Relaxed structures: Ibam Ba2ZnAs2(010) on Fm-3m SrTe(100)

1 cell of Ba2ZnAs2(010) on 2 of SrTe(100), with [100] along [001]; the film is strained by +2.1% and −2.9% in the plane and +0.7% along its normal. The learned potential PET-MAD placed the film on the substrate, for up to three pairs of terminations. DFT then relaxed up to 6 Å on each side of the interface, with the rest of the substrate held and the rest of the film rigid, and the same atoms of each slab alone.

The interface (16 As, 16 Ba, 12 Sr, 12 Te and 8 Zn atoms), relaxed in r2SCAN+rVV10:
64
Lattice="4.723 4.723 0 -4.723 4.723 0 0 0 57.6" pbc="T T F"
Te 0.004 0.004 6.877
Te 0.004 4.727 6.877
Sr -2.355 2.364 7.003
Sr -2.355 7.087 7.003
Sr -4.716 4.728 10.218
Sr 0.007 4.728 10.218
Te -2.358 2.366 10.261
Te 2.365 2.366 10.261
Te 0 0 13.568
Sr -2.361 2.361 13.568
Sr 2.361 2.361 13.568
Te 0 4.723 13.568
Sr 0 0 16.908
Te -2.362 2.362 16.908
Te 2.361 2.361 16.908
Sr 0 4.723 16.908
Sr -2.342 7.102 20.2
Sr 2.352 7.074 20.2
Te -4.703 4.741 20.262
Te -0.01 4.711 20.263
Te 2.309 7.028 23.477
Te -2.289 7.151 23.476
Sr -0.071 4.647 23.648
Sr -4.631 4.809 23.648
Ba 2.141 6.851 26.834
Ba -2.107 7.325 26.832
As -0.2 4.513 27.172
As -4.492 4.944 27.173
Zn 0.017 2.369 28.631
Zn -2.345 4.728 28.631
As -2.104 2.608 30.099
As -2.583 6.85 30.099
Ba 0.265 4.978 30.521
Ba -0.233 9.206 30.52
Ba -2.09 2.62 33.505
Ba -2.591 6.836 33.505
As 4.505 4.508 33.942
As 0.26 4.948 33.944
Zn 2.385 4.728 35.397
Zn 0.024 7.09 35.389
As 2.146 6.869 36.843
As -2.101 7.309 36.843
Ba -0.229 4.474 37.28
Ba -4.45 4.981 37.282
Ba 2.132 6.836 40.27
Ba -2.09 7.343 40.27
As -0.218 4.508 40.707
As -4.463 4.948 40.709
Zn 0.024 2.367 42.154
Zn -2.339 4.728 42.162
As 2.146 2.146 43.608
As -2.101 2.586 43.608
Ba 0.273 4.981 44.047
Ba -0.229 9.197 44.045
Ba -2.086 2.628 46.988
Ba -2.597 6.842 46.99
As 0.244 4.956 47.467
As -0.199 9.232 47.464
Zn 2.388 4.737 48.857
Zn 0.025 7.097 48.86
As 2.166 6.876 50.299
As -2.12 7.314 50.297
Ba -0.163 4.543 50.762
Ba -4.509 4.921 50.765

The strained slab of Ibam Ba2ZnAs2(010) alone (16 As, 16 Ba and 8 Zn atoms), relaxed in r2SCAN+rVV10:
40
Lattice="4.723 4.723 0 -4.723 4.723 0 0 0 38.4" pbc="T T F"
Ba 2.2 6.899 7.224
Ba -2.133 7.289 7.221
As -0.166 4.533 7.668
As -4.49 4.933 7.668
Zn 0.034 2.372 9.099
Zn -2.327 4.734 9.099
As -2.105 2.595 10.516
As -2.551 6.871 10.516
Ba 0.29 4.988 10.962
Ba -0.224 9.199 10.959
Ba -2.081 2.62 13.934
Ba -2.583 6.836 13.934
As 0.268 4.948 14.373
As -0.21 9.231 14.371
Zn 2.393 4.728 15.826
Zn 0.032 7.09 15.819
As 2.155 6.869 17.273
As -2.093 7.309 17.272
Ba -0.22 4.474 17.71
Ba -4.441 4.981 17.711
Ba 2.14 6.836 20.699
Ba -2.081 7.343 20.699
As -0.21 4.508 21.136
As -4.455 4.948 21.138
Zn 0.032 2.367 22.584
Zn -2.33 4.728 22.591
As -2.093 2.586 24.037
As -2.568 6.869 24.038
Ba 0.282 4.981 24.477
Ba -0.22 9.197 24.475
Ba -2.077 2.628 27.418
Ba -2.588 6.842 27.419
As 0.252 4.956 27.896
As -0.191 9.232 27.893
Zn 2.397 4.737 29.287
Zn 0.033 7.097 29.289
As 2.174 6.876 30.729
As -2.111 7.314 30.726
Ba -0.155 4.543 31.192
Ba -4.501 4.921 31.194
